Relaxed structures: Im-3m Nb(111) on Pm-3m HoMg(111)

4 cells of Nb(111) on 3 of HoMg(111), with [1-10] along [1-21]; the film is strained by −1.1% and −1.1% in the plane and +2.1% along its normal. The learned potential PET-MAD placed the film on the substrate, for up to three pairs of terminations. DFT then relaxed up to 6 Å on each side of the interface, with the rest of the substrate held and the rest of the film rigid, and the same atoms of each slab alone.

The interface (Ho18Mg18Nb52), relaxed in r2SCAN+rVV10:
88
Lattice="0 9.219 0 -7.9839 -4.6095 0 0 0 38.4" pbc="T T F"
Mg -5.323 3.068 6.984
Mg -0.001 3.068 6.984
Mg -2.662 7.677 6.984
Ho -2.662 1.53 8.026
Ho -5.324 6.139 8.026
Ho -0.001 6.139 8.026
Mg -5.323 -0.006 8.809
Mg -2.662 4.603 8.809
Mg -0.001 9.213 8.809
Ho -5.324 3.069 10.041
Ho -0.002 3.069 10.041
Ho -2.663 7.679 10.041
Mg -7.981 1.536 11.213
Mg -2.658 1.536 11.213
Mg -5.319 6.145 11.213
Ho -5.323 0 12.246
Ho 0 0 12.246
Ho -2.661 4.609 12.246
Mg -2.661 -1.536 13.333
Mg -5.323 3.073 13.333
Mg 0 3.073 13.333
Ho -0.006 6.149 14.235
Ho -2.66 1.544 14.45
Ho -5.323 6.138 14.458
Mg -5.373 0.229 15.477
Mg -2.437 4.539 15.474
Mg -0.178 9.063 15.479
Ho -7.617 -1.794 16.826
Ho -3.076 -1.729 16.824
Ho -5.276 3.518 16.826
Mg -0.014 6.152 17.176
Mg -2.666 1.53 17.7
Ho -5.434 0.742 18.69
Ho -1.988 4.324 18.687
Ho -0.583 8.773 18.691
Mg -5.328 -3.065 18.923
Nb -3.654 -0.844 20.17
Nb -0.098 1.906 20.18
Nb -4.248 3.609 20.18
Nb -0.015 6.127 20.298
Nb -2.671 1.543 20.939
Nb -6.57 -0.794 21.027
Nb -6.65 3.898 21.011
Nb -2.724 6.122 21.015
Nb -1.269 -0.718 21.906
Nb -5.327 1.454 21.934
Nb -1.409 3.863 21.912
Nb -5.321 6.128 21.988
Nb -7.979 -3.001 22.954
Nb -3.926 -0.789 22.957
Nb -4.053 3.81 22.955
Nb -0.002 6.145 22.964
Nb -6.618 -0.753 23.899
Nb -2.64 1.549 23.894
Nb -6.679 3.856 23.894
Nb -2.659 6.14 23.895
Nb -5.311 -3.063 24.928
Nb -1.312 -0.738 24.908
Nb -5.308 1.534 24.908
Nb -1.332 3.861 24.905
Nb -7.959 -3.036 25.854
Nb -3.967 -0.732 25.854
Nb -7.959 1.573 25.854
Nb -3.967 3.878 25.854
Nb -6.63 -0.731 26.808
Nb -2.638 1.573 26.808
Nb -6.63 3.878 26.808
Nb -2.638 6.183 26.808
Nb -5.301 -3.036 27.787
Nb -1.309 -0.731 27.787
Nb -5.301 1.574 27.787
Nb -1.309 3.878 27.787
Nb -7.961 -3.034 28.717
Nb -3.969 -0.729 28.717
Nb -7.961 1.576 28.717
Nb -3.969 3.881 28.717
Nb -6.627 -0.731 29.795
Nb -2.635 1.574 29.795
Nb -6.627 3.878 29.795
Nb -2.635 6.183 29.795
Nb -5.296 -3.039 30.626
Nb -1.304 -0.734 30.626
Nb -5.296 1.571 30.626
Nb -1.304 3.876 30.626
Nb -7.963 -3.033 31.341
Nb -3.971 -0.729 31.341
Nb -7.963 1.576 31.341
Nb -3.971 3.881 31.341

The strained slab of Im-3m Nb(111) alone (Nb52), relaxed in r2SCAN+rVV10:
52
Lattice="0 9.219 0 -7.9839 -4.6095 0 0 0 24" pbc="T T F"
Nb -4.024 -0.803 6.555
Nb -0.034 1.503 6.555
Nb -4.024 3.808 6.554
Nb -0.03 6.112 6.554
Nb -6.678 -0.792 7.244
Nb -2.687 1.513 7.244
Nb -6.678 3.818 7.244
Nb -2.686 6.122 7.244
Nb -5.358 1.494 8.078
Nb -1.367 3.799 8.078
Nb -5.359 6.103 8.078
Nb -1.366 8.408 8.078
Nb -4.019 -0.797 9.163
Nb -0.028 1.508 9.163
Nb -4.019 3.813 9.163
Nb -0.027 6.118 9.163
Nb -6.676 -0.789 10.049
Nb -2.684 1.516 10.049
Nb -6.676 3.821 10.05
Nb -2.684 6.125 10.049
Nb -5.347 1.512 11.043
Nb -1.355 3.817 11.043
Nb -5.347 6.121 11.043
Nb -1.355 8.426 11.043
Nb -3.995 -0.757 12.001
Nb -0.003 1.548 12.001
Nb -3.995 3.853 12.001
Nb -0.003 6.158 12.001
Nb -6.658 -0.756 12.955
Nb -2.666 1.548 12.955
Nb -6.658 3.853 12.955
Nb -2.666 6.158 12.955
Nb -5.329 -3.061 13.934
Nb -1.337 -0.756 13.934
Nb -5.329 1.549 13.934
Nb -1.337 3.853 13.934
Nb -3.997 -0.754 14.864
Nb -0.005 1.551 14.864
Nb -3.997 3.856 14.864
Nb -0.005 6.16 14.864
Nb -6.655 -0.756 15.942
Nb -2.663 1.549 15.942
Nb -6.655 3.853 15.942
Nb -2.663 6.158 15.942
Nb -5.324 -3.064 16.773
Nb -1.332 -0.759 16.773
Nb -5.324 1.546 16.773
Nb -1.332 3.851 16.773
Nb -3.999 -0.754 17.488
Nb -0.007 1.551 17.488
Nb -3.999 3.856 17.488
Nb -0.007 6.161 17.488

The interface (Ho18Mg18Nb52), relaxed in r2SCAN+rVV10:
88
Lattice="0 9.219 0 -7.9839 -4.6095 0 0 0 38.4" pbc="T T F"
Ho -5.326 -0.006 7.071
Ho -2.664 4.604 7.071
Ho -0.003 9.213 7.071
Mg -5.322 3.07 8.079
Mg 0.001 3.07 8.079
Mg -2.661 7.68 8.079
Ho -2.661 1.532 9.103
Ho -5.322 6.142 9.103
Ho 0.001 6.142 9.103
Mg -5.323 -0.002 10.248
Mg -2.662 4.608 10.248
Mg 0 9.218 10.248
Ho -2.666 -1.538 11.354
Ho -5.327 3.071 11.354
Ho -0.004 3.071 11.354
Mg -5.323 -3.073 12.443
Mg -2.661 1.537 12.443
Mg 0 6.146 12.443
Ho -5.323 0 13.529
Ho 0 0 13.529
Ho -2.661 4.609 13.529
Mg -0.003 3.077 14.377
Mg -2.666 -1.534 14.473
Mg -5.328 3.07 14.844
Ho -5.312 -2.961 15.674
Ho -2.571 1.459 15.671
Ho -0.12 6.111 15.672
Mg -5.294 0.187 16.874
Mg -7.858 4.487 16.887
Mg -2.833 4.535 16.883
Ho -7.976 -1.55 17.37
Ho -2.667 -1.537 17.623
Ho -5.333 3.08 18.54
Mg -5.407 -2.012 18.944
Mg -1.74 1.102 18.928
Mg -0.855 5.559 18.926
Nb -4.257 0.567 20.111
Nb -3.697 5.275 20.117
Nb -0.078 8.016 20.109
Nb -0.017 3.082 20.428
Nb -2.688 -1.52 20.862
Nb -6.663 0.868 20.94
Nb -2.734 3.041 20.936
Nb -6.577 5.349 20.919
Nb -5.342 -1.6 21.884
Nb -1.403 0.794 21.88
Nb -5.333 3.083 21.85
Nb -1.286 5.421 21.871
Nb -4.065 0.759 22.901
Nb -3.949 5.349 22.9
Nb -0.002 7.776 22.898
Nb -0.008 3.082 22.95
Nb -2.667 -1.507 23.792
Nb -6.677 0.816 23.839
Nb -2.684 3.09 23.84
Nb -6.626 5.384 23.847
Nb -5.311 -1.52 24.843
Nb -1.357 0.792 24.839
Nb -1.33 5.43 24.844
Nb -5.327 3.1 24.855
Nb -7.974 -1.476 25.787
Nb -3.982 0.829 25.787
Nb -7.974 3.133 25.787
Nb -3.982 5.438 25.787
Nb -6.644 -3.781 26.741
Nb -2.652 -1.476 26.741
Nb -6.644 0.829 26.741
Nb -2.652 3.134 26.741
Nb -5.315 -1.476 27.72
Nb -1.323 0.829 27.72
Nb -5.315 3.134 27.72
Nb -1.323 5.439 27.72
Nb -7.975 -1.473 28.65
Nb -3.983 0.831 28.65
Nb -7.975 3.136 28.65
Nb -3.983 5.441 28.65
Nb -6.641 -3.78 29.728
Nb -2.649 -1.476 29.728
Nb -6.641 0.829 29.728
Nb -2.649 3.134 29.728
Nb -5.31 -1.478 30.559
Nb -1.318 0.826 30.559
Nb -5.31 3.131 30.559
Nb -1.318 5.436 30.559
Nb -7.977 -1.473 31.274
Nb -3.985 0.832 31.274
Nb -7.977 3.137 31.274
Nb -3.985 5.441 31.274
